Relaxed structures from a DFT study of SiO2 (P3121); α-quartz structure, in tension along [2-1-13]

They can include metastable forms, forms that only their symmetry keeps from distorting, and reference structures, such as a clean host or a free molecule. Many lattices were held, and may come from another functional.

The crystal (6 O and 3 Si atoms), relaxed in r2SCAN with its tensile strain held at 1% and its other strains free:
9
Lattice="3.6387 0.0043 3.3425 -1.8144 4.2474 -1.6509 -3.6387 -0.0043 4.0411" pbc="T T T"
O 0.159 3.648 1
O -2.437 3.114 1.131
O 0.217 1.158 1.821
Si -3.273 1.982 1.925
Si 0.501 0.013 2.922
O -2.653 1.73 3.395
O 0.436 0.616 4.421
Si -2.68 2.247 4.928
O -1.166 2.477 5.43

The crystal (6 O and 3 Si atoms), relaxed in r2SCAN with its tensile strain held at 2.5% and its other strains free:
9
Lattice="3.639 0.0109 3.401 -1.8067 4.2391 -1.6537 -3.639 -0.0109 4.0923" pbc="T T T"
O 0.165 3.641 1.01
O -2.428 3.136 1.228
O 0.213 1.166 1.871
Si -3.266 1.971 1.965
Si 0.516 0.032 2.981
O -2.706 1.695 3.457
O 0.504 0.638 4.48
Si -2.692 2.223 4.989
O -1.171 2.443 5.468

The crystal (6 O and 3 Si atoms), relaxed in r2SCAN with its tensile strain held at 5% and its other strains free:
9
Lattice="3.634 0.0254 3.4992 -1.7872 4.2427 -1.6734 -3.634 -0.0254 4.1768" pbc="T T T"
O 0.163 3.613 1.022
O -2.43 3.231 1.441
O 0.214 1.159 1.934
Si -3.246 1.971 2.023
Si 0.545 0.069 3.086
O -2.799 1.632 3.545
O 0.667 0.732 4.556
Si -2.716 2.166 5.076
O -1.18 2.372 5.505

The crystal (6 O and 3 Si atoms), relaxed in r2SCAN with its tensile strain held at 7.5% and its other strains free:
9
Lattice="3.6124 0.0045 3.6137 -1.801 4.2601 -1.8007 -3.6124 -0.0045 4.2451" pbc="T T T"
O 0.091 3.48 1.055
O -2.486 3.455 1.753
O 0.261 1.016 1.917
Si -3.242 2.055 2.007
Si 0.597 0.107 3.217
O -2.991 1.576 3.543
O 0.923 0.988 4.539
Si -2.768 2.067 5.079
O -1.201 2.292 5.368

The crystal (6 O and 3 Si atoms), relaxed in r2SCAN with its tensile strain held at 6.25% and its other strains free:
9
Lattice="3.6263 0.0263 3.5578 -1.7823 4.2535 -1.7091 -3.6263 -0.0263 4.2096" pbc="T T T"
O 0.143 3.574 1.027
O -2.445 3.324 1.591
O 0.223 1.127 1.95
Si -3.236 1.993 2.031
Si 0.568 0.091 3.148
O -2.878 1.594 3.564
O 0.791 0.83 4.57
Si -2.736 2.124 5.093
O -1.186 2.329 5.468

The crystal (6 O and 3 Si atoms), relaxed in r2SCAN with its tensile strain held at 6.88% and its other strains free:
9
Lattice="3.6185 0.0105 3.5931 -1.7969 4.2687 -1.7631 -3.6185 -0.0105 4.2203" pbc="T T T"
O 0.109 3.518 1.05
O -2.474 3.424 1.709
O 0.252 1.056 1.93
Si -3.244 2.041 2.007
Si 0.592 0.101 3.194
O -2.974 1.583 3.543
O 0.893 0.94 4.545
Si -2.762 2.092 5.072
O -1.198 2.308 5.372

The crystal (6 O and 3 Si atoms), relaxed in r2SCAN with its tensile strain held at 6.57% and its other strains free:
9
Lattice="3.6231 0.021 3.5755 -1.787 4.2609 -1.7304 -3.6231 -0.021 4.2153" pbc="T T T"
O 0.13 3.553 1.033
O -2.456 3.368 1.647
O 0.233 1.102 1.946
Si -3.238 2.012 2.023
Si 0.579 0.097 3.169
O -2.92 1.586 3.559
O 0.839 0.877 4.563
Si -2.747 2.11 5.087
O -1.191 2.318 5.43

The crystal (6 O and 3 Si atoms), relaxed in r2SCAN with its tensile strain held at 7.19% and its other strains free:
9
Lattice="3.6153 0.0047 3.6038 -1.8022 4.2672 -1.786 -3.6153 -0.0047 4.2323" pbc="T T T"
O 0.097 3.494 1.058
O -2.485 3.45 1.739
O 0.262 1.028 1.92
Si -3.246 2.055 2.003
Si 0.598 0.104 3.209
O -2.996 1.581 3.54
O 0.915 0.973 4.539
Si -2.769 2.079 5.071
O -1.201 2.301 5.353

The crystal (6 O and 3 Si atoms), relaxed in r2SCAN with its tensile strain held at 22.5% and its other strains free:
9
Lattice="3.5026 -0.001 4.0741 -1.7524 3.9565 -2.0371 -3.5026 0.001 4.8812" pbc="T T T"
O 0.093 3.277 1.136
O -2.428 3.28 2.126
O 0.193 0.982 2.232
Si -3.099 1.833 2.373
Si 0.585 0.212 3.667
O -2.927 1.507 4.067
O 0.98 0.984 5.099
Si -2.742 1.832 5.76
O -1.168 1.919 6.094

The crystal (6 O and 3 Si atoms), relaxed in r2SCAN with its tensile strain held at 27.5% and its other strains free:
9
Lattice="3.453 -0.0004 4.2421 -1.727 3.8827 -2.1175 -3.453 0.0004 5.0788" pbc="T T T"
Si 0.731 1.772 0.916
O 0.098 3.232 1.175
O -2.399 3.233 2.227
O 0.159 0.986 2.353
Si -3.033 1.773 2.471
Si 0.576 0.245 3.816
O -2.884 1.502 4.233
O 0.993 0.989 5.279
O -1.15 1.8 6.343

The crystal (6 O and 3 Si atoms), relaxed in PBEsol with its tensile strain held at 1% and its other strains free:
9
Lattice="3.6639 0.0037 3.367 -1.8276 4.2805 -1.6655 -3.6639 -0.0037 4.0622" pbc="T T T"
O 0.158 3.663 1.018
O -2.458 3.151 1.142
O 0.23 1.153 1.828
Si -3.3 2.007 1.929
Si 0.511 0.012 2.946
O -2.687 1.745 3.409
O 0.45 0.631 4.447
Si -2.701 2.257 4.952
O -1.177 2.499 5.446

The crystal (6 O and 3 Si atoms), relaxed in PBEsol with its tensile strain held at 2.5% and its other strains free:
9
Lattice="3.6642 0.0111 3.4263 -1.8192 4.2738 -1.6652 -3.6642 -0.0111 4.1133" pbc="T T T"
O 0.166 3.658 1.03
O -2.449 3.179 1.25
O 0.225 1.162 1.879
Si -3.292 1.996 1.97
Si 0.528 0.032 3.008
O -2.746 1.706 3.473
O 0.527 0.659 4.507
Si -2.716 2.231 5.014
O -1.183 2.462 5.48

The crystal (6 O and 3 Si atoms), relaxed in PBEsol with its tensile strain held at 5% and its other strains free:
9
Lattice="3.659 0.0242 3.524 -1.8012 4.2824 -1.6943 -3.659 -0.0242 4.1995" pbc="T T T"
O 0.156 3.62 1.042
O -2.461 3.295 1.48
O 0.231 1.142 1.933
Si -3.273 2.005 2.024
Si 0.559 0.071 3.114
O -2.849 1.642 3.556
O 0.709 0.772 4.572
Si -2.742 2.17 5.095
O -1.192 2.389 5.5

The crystal (6 O and 3 Si atoms), relaxed in PBEsol with its tensile strain held at 3.75% and its other strains free:
9
Lattice="3.6623 0.0191 3.4739 -1.8088 4.2762 -1.674 -3.6623 -0.0191 4.1576" pbc="T T T"
O 0.165 3.644 1.036
O -2.452 3.228 1.357
O 0.225 1.158 1.91
Si -3.282 1.996 2.001
Si 0.542 0.051 3.059
O -2.791 1.674 3.52
O 0.61 0.706 4.544
Si -2.727 2.203 5.059
O -1.187 2.427 5.502

The crystal (6 O and 3 Si atoms), relaxed in PBEsol with its tensile strain held at 7.5% and its other strains free:
9
Lattice="3.641 0.0024 3.621 -1.8177 4.28 -1.8119 -3.641 -0.0024 4.2864" pbc="T T T"
O 0.092 3.488 1.087
O -2.515 3.477 1.749
O 0.282 1 1.913
Si -3.274 2.072 2.025
Si 0.603 0.101 3.235
O -3.017 1.6 3.572
O 0.92 0.988 4.566
Si -2.788 2.077 5.121
O -1.213 2.315 5.4

The crystal (6 O and 3 Si atoms), relaxed in PBEsol with its tensile strain held at 6.25% and its other strains free:
9
Lattice="3.6494 0.0142 3.5849 -1.808 4.2974 -1.7506 -3.6494 -0.0142 4.2305" pbc="T T T"
O 0.123 3.557 1.064
O -2.49 3.42 1.661
O 0.257 1.073 1.931
Si -3.273 2.05 2.017
Si 0.591 0.091 3.186
O -2.971 1.608 3.558
O 0.859 0.909 4.566
Si -2.773 2.121 5.095
O -1.204 2.347 5.411

The crystal (6 O and 3 Si atoms), relaxed in PBEsol with its tensile strain held at 5.63% and its other strains free:
9
Lattice="3.6562 0.0234 3.5512 -1.8007 4.2888 -1.7143 -3.6562 -0.0234 4.2186" pbc="T T T"
O 0.145 3.598 1.048
O -2.472 3.345 1.556
O 0.239 1.121 1.937
Si -3.271 2.019 2.028
Si 0.571 0.08 3.146
O -2.893 1.626 3.566
O 0.772 0.825 4.577
Si -2.753 2.149 5.105
O -1.197 2.37 5.479

The crystal (6 O and 3 Si atoms), relaxed in PBEsol with its tensile strain held at 7.19% and its other strains free:
9
Lattice="3.6397 -0.0018 3.6192 -1.8219 4.2925 -1.8099 -3.6397 0.0018 4.2654" pbc="T T T"
O 0.088 3.487 1.1
O -2.518 3.495 1.756
O 0.292 0.993 1.909
Si -3.279 2.087 2.008
Si 0.609 0.1 3.235
O -3.045 1.606 3.554
O 0.931 1 4.554
Si -2.793 2.082 5.098
O -1.214 2.323 5.351

The crystal (6 O and 3 Si atoms), relaxed in RPBE with its tensile strain held at 1% and its other strains free:
9
Lattice="3.7592 0.0024 3.4724 -1.8768 4.4096 -1.7239 -3.7592 -0.0024 4.1602" pbc="T T T"
O 0.118 3.623 1.182
O -2.552 3.388 1.342
O 0.389 1.053 1.837
Si -3.414 2.139 1.942
Si 0.583 0.014 3.083
O -2.968 1.809 3.479
O 0.617 0.81 4.51
Si -2.804 2.251 5.045
O -1.235 2.549 5.376

The crystal (6 O and 3 Si atoms), relaxed in RPBE with its tensile strain held at 1.75% and its other strains free:
9
Lattice="3.7585 0.0032 3.4992 -1.8755 4.4114 -1.7355 -3.7585 -0.0032 4.1901" pbc="T T T"
O 0.112 3.598 1.205
O -2.563 3.435 1.424
O 0.405 1.027 1.844
Si -3.415 2.15 1.956
Si 0.598 0.024 3.12
O -3.024 1.794 3.504
O 0.683 0.856 4.524
Si -2.817 2.228 5.068
O -1.241 2.53 5.359

The crystal (6 O and 3 Si atoms), relaxed in RPBE with its tensile strain held at 2.13% and its other strains free:
9
Lattice="3.758 0.0026 3.513 -1.876 4.4151 -1.7471 -3.758 -0.0026 4.2051" pbc="T T T"
O 0.101 3.57 1.229
O -2.575 3.478 1.482
O 0.427 0.998 1.839
Si -3.418 2.166 1.959
Si 0.61 0.03 3.143
O -3.07 1.786 3.513
O 0.734 0.9 4.521
Si -2.826 2.21 5.075
O -1.246 2.52 5.328

The crystal (6 O and 3 Si atoms), relaxed in RPBE with its tensile strain held at 3.75% and its other strains free:
9
Lattice="3.7378 0.0001 3.5665 -1.8688 4.3861 -1.7876 -3.7378 -0.0001 4.2739" pbc="T T T"
O 0.085 3.515 1.234
O -2.583 3.528 1.62
O 0.424 0.956 1.855
Si -3.396 2.163 1.994
Si 0.623 0.053 3.208
O -3.115 1.743 3.558
O 0.83 0.972 4.549
Si -2.834 2.157 5.124
O -1.247 2.459 5.342

The crystal (6 O and 3 Si atoms), relaxed in RPBE with its tensile strain held at 2.81% and its other strains free:
9
Lattice="3.7501 -0.0003 3.5359 -1.8754 4.4069 -1.7695 -3.7501 0.0003 4.2336" pbc="T T T"
O 0.084 3.519 1.262
O -2.59 3.535 1.577
O 0.456 0.947 1.831
Si -3.416 2.183 1.965
Si 0.628 0.04 3.182
O -3.135 1.768 3.526
O 0.81 0.965 4.519
Si -2.838 2.175 5.086
O -1.251 2.495 5.285

The crystal (6 O and 3 Si atoms), relaxed in RPBE with its tensile strain held at 32.5% and its other strains free, with forces of up to 0.20 eV/Å left:
9
Lattice="3.505 0.002 4.5255 -1.7502 3.9176 -2.2509 -3.505 -0.002 5.4877" pbc="T T T"
Si 0.739 1.779 1.035
O 0.105 3.248 1.324
O -2.427 3.238 2.361
O 0.186 1.003 2.587
Si -3.074 1.772 2.613
Si 0.587 0.251 4.088
O -2.928 1.612 4.595
O 0.979 1 5.6
O -1.167 1.768 6.846

The crystal (6 O and 3 Si atoms), relaxed in RPBE with its tensile strain held at 31.25% and its other strains free, with forces of up to 0.12 eV/Å left:
9
Lattice="3.5146 0.003 4.4806 -1.7538 3.926 -2.2325 -3.5146 -0.003 5.4381" pbc="T T T"
Si 0.747 1.788 1.015
O 0.102 3.253 1.304
O -2.432 3.245 2.34
O 0.19 0.999 2.548
Si -3.085 1.782 2.603
Si 0.586 0.246 4.049
O -2.929 1.599 4.547
O 0.975 0.998 5.558
O -1.17 1.795 6.782

The crystal (6 O and 3 Si atoms), relaxed in RPBE with its tensile strain held at 30.63% and its other strains free:
9
Lattice="3.5246 0.0004 4.4622 -1.7618 3.9319 -2.2281 -3.5246 -0.0004 5.4096" pbc="T T T"
Si 0.751 1.794 1.006
O 0.097 3.256 1.286
O -2.441 3.251 2.327
O 0.194 0.993 2.524
Si -3.098 1.79 2.596
Si 0.587 0.243 4.03
O -2.936 1.596 4.518
O 0.973 0.997 5.538
O -1.174 1.809 6.749

The crystal (6 O and 3 Si atoms), relaxed in RPBE with its tensile strain held at 29.37% and its other strains free:
9
Lattice="3.5352 0.0006 4.413 -1.7669 3.9422 -2.2042 -3.5352 -0.0006 5.3636" pbc="T T T"
Si 0.758 1.803 0.988
O 0.099 3.262 1.283
O -2.449 3.258 2.301
O 0.206 0.988 2.487
Si -3.114 1.801 2.582
Si 0.59 0.236 3.99
O -2.946 1.594 4.477
O 0.968 0.992 5.497
O -1.178 1.836 6.682

The crystal (6 O and 3 Si atoms), relaxed in RPBE with its tensile strain held at 27.5% and its other strains free:
9
Lattice="3.553 0.003 4.3512 -1.773 3.9586 -2.1553 -3.553 -0.003 5.2841" pbc="T T T"
Si 0.768 1.819 0.962
O 0.105 3.275 1.288
O -2.451 3.267 2.287
O 0.214 0.977 2.433
Si -3.139 1.817 2.542
Si 0.596 0.226 3.928
O -2.959 1.583 4.445
O 0.959 0.996 5.431
O -1.185 1.874 6.605
